Relaxed surfaces of SrSn5As4 (P2/m)

Miller indices refer to the conventional cell with roughly a = 7.2 Å, b = 4.2 Å, c = 9.0 Å, beta = 105.5°. A slab's termination, or an adsorbate's site, needn't be the most stable one. Unless it was free, the lattice is the bulk crystal's, which may come from another functional.

A (001) slab (8 As, 10 Sn and 2 Sr atoms), relaxed in r2SCAN:
20
Lattice="4.2246 0 0 0 7.2514 0 0 0 30.8475" pbc="T T F"
Sn 0 2.403 7.622
Sn 2.112 6.003 7.804
As 2.112 1.264 9.075
As 0 4.732 9.18
Sr 0 0.017 10.992
Sn 2.112 3.622 11.038
As 0 2.511 12.877
As 2.112 5.996 12.934
Sn 2.112 1.238 14.239
Sn 0 4.861 14.336
Sn 0 0.042 16.512
Sn 2.112 3.664 16.609
As 2.112 6.158 17.913
As 0 2.392 17.971
Sn 2.112 1.28 19.809
Sr 0 4.885 19.856
As 0 0.17 21.667
As 2.112 3.638 21.772
Sn 2.112 6.15 23.043
Sn 0 2.499 23.226

A (201) slab (16 As, 20 Sn and 4 Sr atoms), relaxed in r2SCAN:
40
Lattice="4.2246 0 0 0 21.2888 0 0 0 24.7216" pbc="T T F"
As 0 8.633 7.682
Sn 2.112 10.444 7.948
As 2.112 14.871 7.949
Sr 0 17.171 7.857
As 2.112 19.384 7.883
Sn 0 21.23 7.873
As 0 4.375 8.021
Sn 2.112 2.666 8.068
Sn 2.112 6.772 8.069
Sn 0 13.122 8.098
As 0 0.156 10.648
Sn 2.112 19.255 10.623
Sn 0 4.52 10.738
As 2.112 10.901 10.704
Sn 2.112 15.262 10.676
As 2.112 6.327 10.922
Sr 0 8.623 10.888
Sn 2.112 1.923 10.991
Sn 0 12.597 11.041
As 0 17.116 10.956
Sn 2.112 6.687 13.73
Sn 0 17.301 13.68
As 2.112 2.283 13.799
As 0 12.782 13.766
Sr 0 21.275 13.834
Sn 0 4.089 13.984
Sn 2.112 14.636 14.045
As 2.112 18.997 14.018
As 0 8.453 14.074
Sn 2.112 10.643 14.099
Sn 0 16.777 16.624
Sn 2.112 1.837 16.653
As 0 4.235 16.701
Sn 2.112 5.944 16.653
Sn 0 8.668 16.848
As 2.112 10.515 16.838
As 2.112 15.027 16.772
Sn 2.112 19.454 16.774
Sr 0 12.727 16.865
As 0 21.265 17.039

A (102) slab (16 As, 20 Sn and 4 Sr atoms), relaxed in r2SCAN with the first 20 atoms held:
40
Lattice="4.2246 0 0 0 19.0155 0 0 0 30.7393" pbc="T T F"
As 0 13.963 12.331
Sn 2.112 6.808 12.819
Sr 0 0 12.89
Sn 2.112 12.207 12.961
As 0 5.052 13.45
As 2.112 17.01 14.012
Sn 0 10.088 14.419
Sn 2.112 3.213 14.57
Sn 0 15.353 14.721
As 2.112 8.431 15.128
As 0 1.374 15.69
Sr 0 6.426 16.25
Sn 2.112 13.234 16.179
Sn 2.112 18.634 16.321
As 0 11.478 16.809
As 2.112 4.421 17.371
Sn 0 16.515 17.778
Sn 2.112 9.639 17.929
Sn 0 2.764 18.08
As 2.112 14.858 18.487
Sn 0 16.271 7.708
As 2.112 14.632 8.507
Sn 2.112 0.431 9.453
Sr 0 12.656 9.554
As 0 17.723 10.101
As 2.112 10.636 10.707
Sn 0 3.702 10.997
Sn 2.112 15.744 11.047
Sn 0 9.105 11.545
As 2.112 2.028 11.767
As 0 7.778 19.037
Sn 2.112 0.371 19.28
Sr 0 12.813 19.611
Sn 2.112 6.017 19.655
As 0 17.871 20.121
As 2.112 10.75 20.62
Sn 2.112 15.754 21.222
Sn 0 9.123 21.475
As 0 14.209 22.407
Sn 2.112 12.451 22.895

A (101) slab (12 As, 15 Sn and 3 Sr atoms), relaxed in r2SCAN with the first 10 atoms held:
30
Lattice="4.2246 0 0 0 13.0297 0 0 0 29.246" pbc="T T F"
Sn 0 4.01 12.603
As 2.112 2.227 12.861
Sr 0 0 13.427
As 2.112 10.803 13.994
Sn 0 9.019 14.252
Sn 2.112 6.596 15.114
As 0 4.737 15.27
Sn 2.112 2.671 15.879
As 0 0.606 16.487
Sn 2.112 11.776 16.643
Sn 0 11.746 7.705
As 2.112 9.954 8.03
Sr 0 7.781 8.56
As 2.112 5.542 9.15
Sn 0 3.843 9.575
Sn 2.112 1.265 10.193
As 0 12.476 10.406
Sn 2.112 10.388 10.777
As 0 8.353 11.581
Sn 2.112 6.525 11.717
Sn 0 9.368 17.545
As 2.112 7.567 17.724
Sr 0 5.343 18.315
As 2.112 3.128 18.734
Sn 0 1.334 19.183
Sn 2.112 11.754 19.696
As 0 10.085 20.143
Sn 2.112 7.724 20.617
Sn 2.112 4.127 21.368
As 0 5.958 21.392
